Relaxed point defects in HgSb2O6 (P-31m)

Each is one defect in a periodic cell, named by the atoms that it adds and removes. Nearby atoms may have rearranged, and its site needn't be the most stable one. Unless it was free, the lattice is the bulk crystal's, which may come from another functional.

O in place of one Sb atom (Hg8O49Sb15, charge -1, atomic moments summing to 1.8 μB), loosely relaxed in r2SCAN:
72
Lattice="0 0 -9.8502 -5.2952 -9.1715 0 -10.5903 0 0" pbc="T T T"
Hg -10.607 -9.152 -9.841
Hg -13.202 -4.62 -9.825
Hg -7.989 -4.544 -9.846
Hg -0.037 -0.021 -9.804
O -6.134 -4.537 -8.703
O -6.243 -7.717 -8.544
O -8.849 -6.371 -8.49
O -11.172 -4.659 -8.454
O -3.685 -3.059 -8.46
O -9.001 -2.793 -8.494
O -6.33 -1.68 -8.489
O -13.907 -9.108 -8.438
O -11.504 -7.505 -8.417
O -14.018 -6.174 -8.43
O -1.102 -1.861 -8.443
O -3.435 -0.159 -8.432
Sb -7.813 -7.784 -7.528
Sb -5.458 -3.195 -7.54
Sb -10.468 -6.174 -7.36
Sb -10.602 -3.101 -7.366
Sb -2.744 -1.685 -7.351
Sb -7.986 -1.479 -7.39
Sb -13.229 -7.575 -7.349
O -5.607 -5.932 -6.834
O -7.061 -2.898 -6.36
O -9.406 -7.487 -6.294
O -9.815 -4.6 -6.297
O -12.301 -3.034 -6.262
O -4.411 -1.971 -6.304
O -9.659 -1.704 -6.289
O -2.022 -0.141 -6.299
O -7.209 -0.005 -6.297
O -12.104 -6.319 -6.242
O -6.853 -6.287 -6.241
O -5.095 -4.771 -6.193
O -14.69 -7.493 -6.08
Hg -5.3 -9.106 -5.016
Hg -5.271 -0.013 -5.016
Hg -13.216 -4.666 -4.935
Hg -7.96 -4.468 -4.879
O -8.663 -9.145 -3.591
O -6.263 -7.448 -3.566
O -8.907 -6.239 -3.565
O -3.619 -6.181 -3.55
O -3.66 -2.869 -3.572
O -6.298 -1.653 -3.568
O -1.002 -1.666 -3.551
O -13.914 -9.092 -3.547
O -11.56 -7.395 -3.547
O -11.219 -4.525 -3.531
O -6.04 -4.546 -3.531
O -8.95 -2.777 -3.511
Sb -13.224 -7.563 -2.481
Sb -7.943 -7.627 -2.497
Sb -10.555 -6.059 -2.465
Sb -5.31 -6.073 -2.454
Sb -5.327 -3.013 -2.473
Sb -2.684 -1.513 -2.499
Sb -7.946 -1.43 -2.452
Sb -10.603 -2.983 -2.434
O -7.312 -9.167 -1.422
O -12.543 -9.085 -1.377
O -9.6 -7.429 -1.399
O -4.279 -7.393 -1.406
O -6.971 -6.29 -1.406
O -12.227 -6.218 -1.38
O -9.874 -4.521 -1.365
O -4.626 -4.533 -1.411
O -1.7 -2.872 -1.386
O -6.981 -2.79 -1.388
O -4.333 -1.668 -1.398
O -9.641 -1.592 -1.36

O in place of one Sb atom (Hg8O49Sb15, charge -3), loosely relaxed in r2SCAN:
72
Lattice="0 0 -9.8502 -5.2952 -9.1715 0 -10.5903 0 0" pbc="T T T"
Hg -7.912 -4.643 -9.815
Hg -15.808 -9.11 -9.687
Hg -13.324 -4.758 -9.683
Hg -5.388 -0.046 -9.739
O -6.514 -7.567 -9.021
O -9.005 -6.349 -8.657
O -14.149 -6.405 -8.552
O -3.371 -0.147 -8.555
O -11.567 -7.576 -8.451
O -11.224 -4.638 -8.465
O -8.808 -2.985 -8.453
O -11.52 -1.826 -8.532
O -8.493 -0.141 -8.47
O -3.565 -3.023 -8.322
O -6.144 -1.933 -8.344
O -6.04 -4.678 -8.157
Sb -7.842 -7.686 -7.702
Sb -13.366 -7.645 -7.354
Sb -10.566 -6.216 -7.425
Sb -10.51 -3.122 -7.407
Sb -2.576 -1.56 -7.414
O -5.826 -5.841 -7.295
Sb -7.811 -1.607 -7.341
Sb -5.146 -3.191 -7.078
O -7.051 -6.144 -6.605
O -7.142 -9.134 -6.499
O -9.427 -7.496 -6.431
O -12.172 -6.378 -6.292
O -9.864 -4.673 -6.325
O -12.108 -2.809 -6.271
O -9.495 -1.825 -6.308
O -4.195 -1.616 -6.267
O -7.155 -0.044 -6.312
O -14.879 -7.703 -6.206
O -6.895 -2.892 -6.112
O -4.467 -4.39 -5.804
Hg -10.584 -9.099 -5.012
Hg -13.132 -4.568 -4.967
Hg -10.547 -0.024 -5
Hg -7.962 -4.558 -4.921
O -8.7 -9.117 -3.596
O -11.628 -7.424 -3.561
O -6.351 -7.381 -3.595
O -9 -6.231 -3.619
O -11.323 -4.511 -3.576
O -13.936 -9.154 -3.499
O -3.669 -6.239 -3.532
O -6.073 -4.506 -3.487
O -8.986 -2.82 -3.479
O -3.702 -2.793 -3.487
O -6.332 -1.648 -3.461
O -1.018 -1.612 -3.537
Sb -13.293 -7.594 -2.462
Sb -7.997 -7.582 -2.514
Sb -10.643 -6.061 -2.495
Sb -5.341 -6.063 -2.488
Sb -2.719 -1.457 -2.45
Sb -10.664 -2.983 -2.43
Sb -5.346 -3.003 -2.408
Sb -7.99 -1.482 -2.39
O -7.058 -6.17 -1.474
O -7.325 -9.103 -1.442
O -9.657 -7.418 -1.448
O -4.38 -7.433 -1.417
O -12.288 -6.238 -1.407
O -9.975 -4.537 -1.407
O -4.683 -4.548 -1.352
O -1.748 -2.848 -1.389
O -12.604 -9.106 -1.336
O -7.01 -2.831 -1.294
O -9.673 -1.639 -1.312
O -4.377 -1.628 -1.318

O in place of one Sb atom (Hg8O49Sb15, charge +2, atomic moments summing to 1 μB), loosely relaxed in r2SCAN:
72
Lattice="0 0 -9.8502 -5.2952 -9.1715 0 -10.5903 0 0" pbc="T T T"
Hg -0.064 -0.071 -9.845
O -6.238 -4.626 -8.716
O -6.26 -7.801 -8.566
O -14.11 -6.292 -8.488
O -11.226 -4.804 -8.485
O -3.728 -3.188 -8.464
O -9.01 -2.977 -8.537
O -6.395 -1.755 -8.494
O -3.431 -0.291 -8.466
O -8.763 -0.055 -8.486
O -11.542 -7.66 -8.44
O -8.844 -6.483 -8.424
O -11.721 -1.988 -8.443
Sb -5.505 -3.248 -7.56
Sb -7.895 -7.946 -7.521
Sb -13.264 -7.723 -7.403
Sb -10.529 -6.308 -7.37
Sb -10.655 -3.268 -7.386
Sb -8.048 -1.608 -7.417
Sb -2.775 -1.809 -7.346
O -5.61 -6.104 -6.768
O -7.102 -3.018 -6.369
O -9.706 -1.858 -6.361
O -9.505 -7.662 -6.282
O -12.23 -6.416 -6.329
O -6.827 -6.416 -6.251
O -9.886 -4.748 -6.302
O -12.338 -3.15 -6.26
O -4.448 -2.086 -6.315
O -2.03 -0.243 -6.309
O -7.366 -0.104 -6.318
O -5.136 -4.952 -6.234
O -14.78 -7.656 -6.078
Hg -10.549 -9.157 -4.953
Hg -13.188 -4.61 -4.86
Hg -10.604 -0.057 -4.904
Hg -8.001 -4.439 -4.829
O -8.865 -6.144 -3.563
O -3.583 -6.063 -3.563
O -5.969 -4.405 -3.553
O -3.599 -2.704 -3.556
O -6.232 -1.484 -3.594
O -13.902 -8.965 -3.545
O -8.546 -9.017 -3.506
O -11.539 -7.291 -3.545
O -6.223 -7.294 -3.506
O -11.156 -4.426 -3.503
O -8.905 -2.644 -3.519
O -0.947 -1.573 -3.543
Sb -13.202 -7.442 -2.466
Sb -10.521 -5.983 -2.459
Sb -5.267 -2.87 -2.496
Sb -2.614 -1.396 -2.453
Sb -7.9 -1.297 -2.472
Sb -7.882 -7.481 -2.445
Sb -5.264 -5.912 -2.444
Sb -10.533 -2.898 -2.427
O -12.539 -8.968 -1.371
O -7.184 -9.039 -1.354
O -9.54 -7.316 -1.373
O -4.255 -7.24 -1.382
O -12.184 -6.113 -1.367
O -6.953 -6.085 -1.358
O -9.795 -4.435 -1.352
O -4.585 -4.382 -1.4
O -6.923 -2.653 -1.427
O -1.608 -2.731 -1.37
O -4.273 -1.549 -1.364
O -9.587 -1.498 -1.343
Hg -13.172 -4.521 -0.068
Hg -10.605 -9.158 -0.045
Hg -7.992 -4.474 -0.048

O in place of one Sb atom (Hg8O49Sb15, charge -2, atomic moments summing to 0.9 μB), loosely relaxed in r2SCAN:
72
Lattice="0 0 -9.8502 -5.2952 -9.1715 0 -10.5903 0 0" pbc="T T T"
Hg -5.372 -0.021 -9.771
Hg -15.81 -9.122 -9.729
Hg -13.313 -4.763 -9.694
O -6.402 -7.538 -8.844
O -14.144 -6.404 -8.551
O -8.964 -6.36 -8.604
O -3.338 -0.14 -8.552
O -11.207 -4.658 -8.462
O -8.814 -2.996 -8.457
O -11.515 -1.824 -8.51
O -8.508 -0.137 -8.472
O -11.547 -7.594 -8.428
O -3.583 -3.011 -8.363
O -6.166 -1.94 -8.382
O -6.046 -4.727 -8.191
Sb -7.86 -7.714 -7.633
Sb -13.363 -7.65 -7.354
Sb -10.562 -6.225 -7.404
Sb -10.511 -3.14 -7.399
Sb -7.831 -1.606 -7.352
Sb -2.573 -1.584 -7.409
O -5.791 -5.869 -7.335
Sb -5.169 -3.168 -7.143
O -6.97 -6.155 -6.573
O -7.167 -9.165 -6.452
O -9.421 -7.498 -6.379
O -12.179 -6.378 -6.285
O -9.851 -4.683 -6.314
O -12.139 -2.87 -6.278
O -9.505 -1.838 -6.306
O -4.196 -1.678 -6.253
O -7.157 -0.059 -6.315
O -14.885 -7.69 -6.21
O -6.897 -2.917 -6.151
O -4.513 -4.52 -5.973
Hg -10.608 -9.118 -4.984
Hg -13.181 -4.595 -4.965
Hg -10.53 -0.008 -4.987
Hg -7.988 -4.507 -4.881
O -8.707 -9.104 -3.588
O -11.625 -7.408 -3.562
O -6.353 -7.365 -3.583
O -8.989 -6.204 -3.609
O -11.328 -4.493 -3.579
O -13.928 -9.135 -3.502
O -3.668 -6.219 -3.527
O -6.057 -4.503 -3.506
O -8.991 -2.796 -3.484
O -3.697 -2.8 -3.504
O -6.333 -1.647 -3.478
O -1.021 -1.588 -3.55
Sb -13.286 -7.582 -2.459
Sb -8 -7.568 -2.508
Sb -5.343 -6.053 -2.475
Sb -10.646 -6.041 -2.502
Sb -2.717 -1.445 -2.46
Sb -10.673 -2.962 -2.442
Sb -5.345 -2.996 -2.415
Sb -7.987 -1.464 -2.393
O -7.329 -9.087 -1.429
O -9.656 -7.388 -1.44
O -4.376 -7.423 -1.413
O -12.285 -6.225 -1.405
O -7.048 -6.179 -1.433
O -9.986 -4.515 -1.412
O -1.749 -2.824 -1.392
O -12.595 -9.095 -1.336
O -4.689 -4.535 -1.346
O -7.013 -2.824 -1.31
O -9.674 -1.626 -1.322
O -4.378 -1.614 -1.338
Hg -7.989 -4.625 -0.016

Hg in place of one O atom (Hg9O47Sb16, charge +2), loosely relaxed in r2SCAN:
72
Lattice="0 0 -9.8502 -5.2952 -9.1715 0 -10.5903 0 0" pbc="T T T"
Hg -10.378 -9.17 -9.809
Hg -8.381 0 -9.397
O -8.824 -6.303 -8.461
O -5.892 -4.597 -8.453
O -3.537 -2.877 -8.466
O -11.481 -7.489 -8.391
O -6.2 -7.483 -8.449
O -14.114 -6.307 -8.444
O -11.191 -4.588 -8.445
O -8.821 -2.881 -8.439
O -11.505 -1.708 -8.448
O -6.2 -1.697 -8.397
O -3.201 -0.004 -8.438
Sb -10.465 -6.087 -7.369
Sb -5.214 -6.126 -7.379
Sb -10.516 -3.057 -7.375
Sb -5.176 -3.095 -7.372
Sb -7.856 -7.641 -7.336
Sb -2.565 -1.54 -7.336
Sb -13.106 -7.532 -7.223
Sb -7.819 -1.652 -7.221
O -14.832 -7.513 -6.297
O -9.521 -7.455 -6.276
O -6.852 -6.306 -6.276
O -9.786 -4.56 -6.291
O -4.489 -4.619 -6.296
O -12.154 -2.875 -6.271
O -9.545 -1.665 -6.299
O -4.233 -1.723 -6.282
O -7.218 -0.007 -6.286
O -1.893 -0.005 -6.26
O -12.111 -6.226 -6.217
O -6.82 -2.958 -6.216
Hg -10.557 -9.169 -4.913
Hg -5.351 -9.169 -4.869
Hg -7.942 -4.651 -4.881
Hg -2.647 -4.525 -4.881
O -13.953 -9.166 -3.648
O -8.705 -9.166 -3.571
O -11.632 -7.431 -3.583
O -3.754 -6.28 -3.589
O -9.046 -2.883 -3.581
O -6.337 -1.731 -3.586
O -6.372 -7.484 -3.516
O -9.032 -6.263 -3.538
O -6.082 -4.613 -3.517
O -11.373 -4.548 -3.518
O -3.735 -2.902 -3.538
O -1.075 -1.678 -3.516
Sb -13.313 -7.611 -2.578
Sb -8.016 -1.547 -2.578
Sb -8.06 -7.617 -2.489
Sb -2.765 -1.546 -2.491
Sb -10.689 -6.078 -2.445
Sb -5.378 -6.135 -2.436
Sb -5.395 -3.082 -2.447
Sb -10.672 -3.027 -2.435
O -12.595 -9.165 -1.482
O -7.513 -9.168 -1.37
O -4.355 -7.532 -1.411
O -9.709 -7.447 -1.379
O -12.368 -6.295 -1.396
O -9.992 -4.556 -1.362
O -4.698 -4.605 -1.364
O -7.07 -2.859 -1.393
O -4.414 -1.713 -1.381
O -9.653 -1.624 -1.409
O -7.035 -6.336 -1.342
O -1.738 -2.824 -1.343
Hg -0.479 -0.008 -0.092
Hg -7.932 -4.595 -0.013
Hg -2.641 -4.568 -0.009

Hg in place of one O atom (Hg9O47Sb16, charge +4), loosely relaxed in r2SCAN:
72
Lattice="0 0 -9.8502 -5.2952 -9.1715 0 -10.5903 0 0" pbc="T T T"
Hg -5.088 -0.04 -9.831
Hg -13.511 -8.086 -9.652
O -8.883 -6.387 -8.486
O -5.894 -4.72 -8.494
O -3.562 -2.953 -8.514
O -8.856 -2.849 -8.518
O -11.554 -1.754 -8.501
O -3.281 -0.071 -8.458
O -6.187 -7.625 -8.432
O -11.244 -4.652 -8.449
O -6.254 -1.748 -8.391
O -14.077 -6.55 -8.29
O -11.621 -7.55 -8.157
Sb -7.92 -7.726 -7.361
Sb -5.188 -3.205 -7.42
Sb -10.549 -3.077 -7.437
Sb -2.607 -1.6 -7.377
Sb -5.291 -6.232 -7.341
Sb -10.467 -6.098 -7.339
Sb -7.818 -1.805 -7.197
Sb -13.079 -7.485 -6.769
O -4.459 -4.733 -6.367
O -9.746 -4.543 -6.353
O -9.572 -1.662 -6.377
O -9.565 -7.501 -6.259
O -6.935 -6.378 -6.298
O -12.164 -2.901 -6.306
O -4.262 -1.842 -6.315
O -7.296 -0.122 -6.285
O -1.973 -0.077 -6.278
O -6.816 -3.103 -6.222
O -14.905 -7.582 -6.144
O -12.044 -6.101 -6.012
Hg -5.156 -0.101 -4.915
Hg -7.979 -4.683 -4.831
Hg -2.67 -4.346 -4.832
Hg -0.154 -0.066 -4.833
O -3.741 -6.206 -3.697
O -8.634 -0.01 -3.668
O -11.588 -7.442 -3.612
O -6.379 -7.418 -3.563
O -6.058 -4.518 -3.558
O -8.65 -9.131 -3.549
O -9.016 -6.255 -3.519
O -11.351 -4.552 -3.499
O -9.005 -2.858 -3.541
O -3.729 -2.803 -3.542
O -1.059 -1.698 -3.538
O -6.32 -1.628 -3.529
Sb -13.319 -7.568 -2.741
Sb -8.022 -7.589 -2.457
Sb -5.382 -6.062 -2.523
Sb -8.009 -1.517 -2.505
Sb -2.72 -1.492 -2.464
Sb -10.667 -6.08 -2.437
Sb -10.646 -3.032 -2.439
Sb -5.375 -3.019 -2.439
O -4.365 -7.494 -1.563
O -12.621 -9.083 -1.427
O -7.423 -9.127 -1.355
O -9.705 -7.45 -1.365
O -12.401 -6.309 -1.425
O -7 -6.271 -1.364
O -4.65 -4.579 -1.417
O -7.034 -2.82 -1.364
O -4.361 -1.705 -1.35
O -9.668 -1.605 -1.389
O -9.998 -4.557 -1.331
O -1.694 -2.778 -1.345
Hg -2.616 -4.486 -0.108
Hg -0.303 -0.115 -0.106
Hg -7.95 -4.615 -0.033

Hg in place of one O atom (Hg9O47Sb16, charge +3, atomic moments summing to 0.8 μB), loosely relaxed in r2SCAN:
72
Lattice="0 0 -9.8502 -5.2952 -9.1715 0 -10.5903 0 0" pbc="T T T"
Hg -5.084 -0.001 -9.832
Hg -13.72 -8.77 -9.437
O -8.843 -6.338 -8.485
O -5.913 -4.632 -8.488
O -3.554 -2.91 -8.486
O -8.854 -2.816 -8.511
O -11.545 -1.735 -8.472
O -6.195 -7.548 -8.445
O -14.11 -6.412 -8.41
O -11.2 -4.6 -8.448
O -6.215 -1.674 -8.43
O -3.237 -0.032 -8.448
O -11.562 -7.486 -8.29
Sb -5.259 -6.154 -7.38
Sb -10.448 -6.075 -7.361
Sb -5.203 -3.121 -7.41
Sb -10.524 -3.048 -7.399
Sb -7.882 -7.68 -7.349
Sb -7.826 -1.658 -7.27
Sb -2.595 -1.566 -7.346
Sb -13.09 -7.447 -7.004
O -9.557 -1.623 -6.355
O -9.544 -7.471 -6.278
O -6.894 -6.326 -6.296
O -4.501 -4.645 -6.339
O -9.734 -4.532 -6.333
O -6.847 -2.97 -6.266
O -12.157 -2.884 -6.284
O -4.265 -1.759 -6.3
O -7.258 -0.021 -6.286
O -1.921 -0.036 -6.271
O -14.865 -7.497 -6.22
O -12.06 -6.128 -6.106
Hg -7.933 -4.634 -4.866
Hg -5.234 -0.049 -4.902
Hg -0.076 -0.038 -4.852
Hg -2.674 -4.448 -4.847
O -13.935 -9.168 -3.618
O -8.67 -9.164 -3.577
O -11.594 -7.459 -3.583
O -3.731 -6.268 -3.594
O -9.028 -2.871 -3.565
O -3.748 -2.878 -3.556
O -6.34 -1.711 -3.558
O -6.332 -7.498 -3.508
O -8.998 -6.266 -3.538
O -11.344 -4.566 -3.526
O -6.068 -4.607 -3.52
O -1.074 -1.701 -3.536
Sb -13.284 -7.599 -2.601
Sb -8.029 -7.621 -2.486
Sb -8.016 -1.545 -2.528
Sb -2.755 -1.546 -2.494
Sb -10.655 -6.085 -2.45
Sb -5.359 -6.129 -2.441
Sb -5.393 -3.079 -2.44
Sb -10.666 -3.041 -2.446
O -12.581 -9.149 -1.431
O -14.899 -7.514 -1.404
O -9.685 -7.455 -1.379
O -12.341 -6.302 -1.398
O -9.976 -4.56 -1.358
O -4.67 -4.603 -1.373
O -7.062 -2.867 -1.375
O -1.732 -2.833 -1.359
O -4.399 -1.722 -1.385
O -9.679 -1.621 -1.405
O -2.201 -0.005 -1.367
O -7.006 -6.341 -1.342
Hg -0.462 -0.103 -0.11
Hg -13.219 -4.571 -0.03
Hg -7.953 -4.614 -0.026

Hg in place of one Sb atom (Hg9O48Sb15, charge -3), loosely relaxed in r2SCAN:
72
Lattice="0 0 -9.8502 -5.2952 -9.1715 0 -10.5903 0 0" pbc="T T T"
Hg -5.304 -9.141 -9.772
Hg -7.894 -4.602 -9.758
Hg -2.7 -4.638 -9.753
Hg -5.302 -0.005 -9.808
O -6.491 -7.643 -8.665
O -5.999 -4.341 -8.652
O -13.978 -6.418 -8.615
O -8.975 -6.309 -8.501
O -11.255 -4.602 -8.475
O -8.949 -2.872 -8.482
O -3.611 -2.874 -8.488
O -11.587 -1.752 -8.481
O -8.623 -0.045 -8.455
O -3.404 -0.05 -8.46
O -11.518 -7.543 -8.43
O -6.275 -1.645 -8.44
Sb -13.228 -7.666 -7.361
Sb -7.951 -7.667 -7.413
Sb -10.589 -6.145 -7.388
Hg -5.294 -6.144 -7.405
Sb -10.594 -3.077 -7.387
Sb -5.299 -3.069 -7.393
Sb -7.937 -1.542 -7.38
Sb -2.66 -1.542 -7.393
O -9.655 -7.531 -6.333
O -12.208 -6.302 -6.279
O -9.927 -4.601 -6.303
O -12.242 -2.879 -6.295
O -6.986 -2.882 -6.295
O -9.601 -1.753 -6.291
O -4.324 -1.651 -6.336
O -7.193 -0.054 -6.313
O -1.98 -0.047 -6.311
O -7.195 -6.403 -6.181
O -14.679 -7.621 -6.099
O -4.593 -4.352 -6.15
Hg -5.28 -9.13 -5.019
Hg -7.893 -4.642 -5.019
Hg -2.707 -4.607 -5.018
Hg -5.285 -0.001 -4.973
O -8.63 -9.155 -3.556
O -0.963 -1.666 -3.552
O -13.898 -9.164 -3.531
O -11.568 -7.458 -3.539
O -6.271 -7.464 -3.533
O -8.937 -6.278 -3.547
O -3.614 -6.258 -3.52
O -11.287 -4.567 -3.544
O -5.991 -4.569 -3.526
O -8.914 -2.882 -3.538
O -3.629 -2.852 -3.547
O -6.271 -1.682 -3.548
Sb -13.232 -7.628 -2.457
Sb -7.943 -7.627 -2.47
Sb -10.588 -6.095 -2.463
Sb -5.293 -6.102 -2.464
Sb -10.586 -3.04 -2.466
Sb -5.291 -3.041 -2.466
Sb -7.938 -1.514 -2.46
Sb -2.644 -1.514 -2.473
O -12.544 -9.157 -1.37
O -7.276 -9.166 -1.397
O -9.606 -7.458 -1.387
O -4.315 -7.468 -1.398
O -12.237 -6.279 -1.379
O -6.969 -6.261 -1.404
O -9.885 -4.567 -1.383
O -4.592 -4.569 -1.403
O -1.667 -2.881 -1.393
O -6.952 -2.849 -1.385
O -9.617 -1.669 -1.378
O -4.312 -1.683 -1.385

Hg in place of one Sb atom (Hg9O48Sb15, charge -2, atomic moments summing to 0.9 μB), loosely relaxed in r2SCAN:
72
Lattice="0 0 -9.8502 -5.2952 -9.1715 0 -10.5903 0 0" pbc="T T T"
Hg -7.904 -4.587 -9.786
Hg -2.683 -4.617 -9.791
Hg -10.583 -0.002 -9.805
Hg -5.32 -0.003 -9.822
O -6.448 -7.65 -8.647
O -6.016 -4.392 -8.625
O -14.061 -6.361 -8.487
O -8.984 -6.323 -8.518
O -11.275 -4.602 -8.468
O -8.95 -2.873 -8.487
O -3.612 -2.894 -8.492
O -11.587 -1.745 -8.481
O -3.406 -0.061 -8.486
O -11.567 -7.509 -8.44
O -6.275 -1.663 -8.447
O -8.614 -0.03 -8.44
Sb -7.969 -7.688 -7.453
Hg -5.303 -6.185 -7.394
Sb -10.593 -6.139 -7.387
Sb -10.593 -3.072 -7.389
Sb -5.301 -3.086 -7.402
Sb -7.934 -1.552 -7.381
Sb -2.663 -1.553 -7.398
Sb -13.22 -7.688 -7.31
O -9.621 -7.508 -6.326
O -7.127 -6.353 -6.29
O -12.202 -6.315 -6.257
O -9.908 -4.601 -6.312
O -12.242 -2.882 -6.296
O -6.982 -2.9 -6.297
O -9.598 -1.75 -6.293
O -4.327 -1.673 -6.342
O -7.184 -0.068 -6.291
O -1.992 -0.035 -6.327
O -4.585 -4.408 -6.187
O -14.72 -7.64 -6.099
Hg -5.296 -9.169 -4.981
Hg -7.905 -4.61 -4.985
Hg -2.699 -4.592 -4.994
Hg -5.268 -0.009 -4.956
O -8.623 -9.149 -3.56
O -8.928 -6.266 -3.557
O -0.968 -1.668 -3.553
O -13.903 -9.157 -3.527
O -11.566 -7.455 -3.533
O -6.273 -7.451 -3.547
O -3.614 -6.257 -3.522
O -11.285 -4.564 -3.545
O -5.986 -4.567 -3.532
O -8.917 -2.871 -3.539
O -3.628 -2.848 -3.548
O -6.27 -1.679 -3.55
Sb -13.232 -7.623 -2.455
Sb -7.939 -7.621 -2.472
Sb -10.586 -6.09 -2.464
Sb -5.291 -6.098 -2.463
Sb -10.585 -3.036 -2.466
Sb -5.29 -3.036 -2.465
Sb -7.934 -1.508 -2.461
Sb -2.645 -1.508 -2.47
O -12.549 -9.151 -1.366
O -7.266 -9.157 -1.4
O -9.605 -7.453 -1.394
O -4.308 -7.452 -1.38
O -12.242 -6.268 -1.37
O -6.965 -6.261 -1.4
O -9.886 -4.564 -1.383
O -4.592 -4.566 -1.399
O -1.662 -2.87 -1.392
O -6.95 -2.847 -1.385
O -9.611 -1.671 -1.378
O -4.31 -1.678 -1.384

Sb in place of one O atom (Hg8O47Sb17, charge +1), loosely relaxed in r2SCAN:
72
Lattice="0 0 -9.8502 -5.2952 -9.1715 0 -10.5903 0 0" pbc="T T T"
Hg -10.302 -9.17 -9.75
Sb -14.114 -9.151 -9.426
O -11.346 -7.465 -8.482
O -6.056 -1.697 -8.487
O -8.33 -9.169 -8.413
O -6.175 -7.351 -8.399
O -8.756 -6.309 -8.397
O -3.482 -6.003 -8.374
O -11.17 -4.639 -8.385
O -5.881 -4.522 -8.388
O -8.78 -3.167 -8.356
O -3.468 -2.854 -8.388
O -11.476 -1.819 -8.391
Sb -13.088 -7.523 -7.44
Sb -7.804 -1.634 -7.45
Sb -7.769 -7.617 -7.267
Sb -10.418 -6.142 -7.343
Sb -5.177 -6.028 -7.323
Sb -10.472 -3.137 -7.312
Sb -5.136 -3.017 -7.342
Sb -2.481 -1.549 -7.26
O -12.525 -9.165 -6.406
O -14.773 -7.447 -6.351
O -9.46 -7.508 -6.252
O -12.079 -6.344 -6.26
O -6.792 -2.807 -6.26
O -9.486 -1.711 -6.343
O -7.079 -9.169 -6.214
O -6.803 -6.272 -6.181
O -9.827 -4.642 -6.175
O -4.533 -4.524 -6.186
O -12.105 -2.896 -6.175
O -4.175 -1.653 -6.247
Hg -13.21 -4.611 -4.959
Hg -7.911 -4.555 -4.965
Hg -10.488 -0.004 -4.953
Hg -5.379 -0.002 -5.001
O -9.073 -6.267 -3.578
O -3.768 -6.282 -3.638
O -9.07 -2.893 -3.629
O -3.783 -2.914 -3.577
O -8.655 -0.005 -3.559
O -3.455 -0.006 -3.639
O -11.655 -7.525 -3.509
O -6.365 -7.513 -3.54
O -11.419 -4.604 -3.535
O -6.123 -4.577 -3.54
O -6.367 -1.658 -3.499
O -1.077 -1.676 -3.531
Sb -8.087 -7.625 -2.572
Sb -2.799 -1.559 -2.567
Sb -13.357 -7.576 -2.544
Sb -5.409 -6.111 -2.488
Sb -10.709 -3.073 -2.48
Sb -8.07 -1.603 -2.533
Sb -10.699 -6.112 -2.44
Sb -5.41 -3.07 -2.438
O -9.701 -7.469 -1.395
O -4.364 -7.416 -1.422
O -12.373 -6.298 -1.387
O -7.074 -6.339 -1.403
O -10.023 -4.583 -1.388
O -4.734 -4.6 -1.39
O -7.084 -2.892 -1.383
O -1.786 -2.85 -1.394
O -9.669 -1.765 -1.411
O -4.412 -1.712 -1.394
O -2.311 -0.007 -1.426
O -7.573 -0.007 -1.216
Hg -0.744 -0.016 -0.057
Hg -7.909 -4.672 -0.004
Hg -2.617 -4.498 -0.001

Sb in place of one O atom (Hg8O47Sb17, charge +3), loosely relaxed in r2SCAN:
72
Lattice="0 0 -9.8502 -5.2952 -9.1715 0 -10.5903 0 0" pbc="T T T"
Hg -7.932 -4.569 -9.819
Hg -5.12 -0.013 -9.811
Sb -14.672 -8.566 -9.71
O -14.136 -6.757 -8.644
O -11.402 -7.624 -8.473
O -8.761 -6.407 -8.508
O -5.764 -4.745 -8.532
O -8.832 -2.893 -8.477
O -6.108 -1.787 -8.478
O -6.112 -7.636 -8.443
O -11.124 -4.628 -8.428
O -3.413 -2.973 -8.424
O -3.152 -0.159 -8.363
O -11.439 -1.736 -8.165
Sb -5.166 -6.254 -7.375
Sb -10.425 -6.203 -7.436
Sb -5.154 -3.201 -7.444
Sb -7.808 -7.729 -7.338
Sb -10.414 -3.167 -7.263
Sb -7.762 -1.614 -7.329
Sb -12.994 -7.853 -7.229
Sb -2.552 -1.655 -7.122
O -12.112 -6.369 -6.355
O -4.402 -4.733 -6.38
O -6.819 -3.04 -6.36
O -14.729 -7.567 -6.275
O -9.48 -7.529 -6.317
O -6.804 -6.385 -6.303
O -9.735 -4.72 -6.278
O -12.09 -3.022 -6.166
O -4.254 -1.885 -6.238
O -9.431 -1.79 -6.232
O -1.897 -0.059 -6.155
O -7.017 -0.156 -6.09
Hg -15.838 -9.144 -4.9
Hg -10.515 -9.143 -4.89
Hg -13.2 -4.63 -4.929
Hg -7.893 -4.567 -4.936
O -8.673 -9.032 -3.709
O -1.039 -1.68 -3.709
O -6.332 -7.288 -3.606
O -3.748 -6.163 -3.57
O -9.031 -6.149 -3.593
O -11.351 -4.528 -3.555
O -8.964 -2.791 -3.553
O -3.807 -2.81 -3.627
O -13.945 -9.056 -3.533
O -11.614 -7.378 -3.5
O -6.1 -4.399 -3.53
O -6.349 -1.488 -3.397
Sb -2.741 -1.465 -2.737
Sb -13.302 -7.477 -2.561
Sb -8.018 -7.485 -2.592
Sb -5.418 -5.931 -2.503
Sb -10.646 -2.978 -2.539
Sb -10.643 -6.003 -2.423
Sb -5.387 -2.908 -2.399
Sb -8.054 -1.446 -2.436
O -7.27 -9.092 -1.714
O -1.757 -2.734 -1.501
O -9.634 -7.407 -1.431
O -4.379 -7.322 -1.413
O -12.355 -6.167 -1.368
O -7.04 -6.207 -1.392
O -9.996 -4.464 -1.373
O -4.679 -4.468 -1.39
O -9.739 -1.576 -1.422
O -4.288 -1.544 -1.429
O -7.036 -2.725 -1.289
O -12.964 -8.962 -1.148
Hg -13.169 -4.522 -0.009
Hg -1.265 -0.767 -0.034
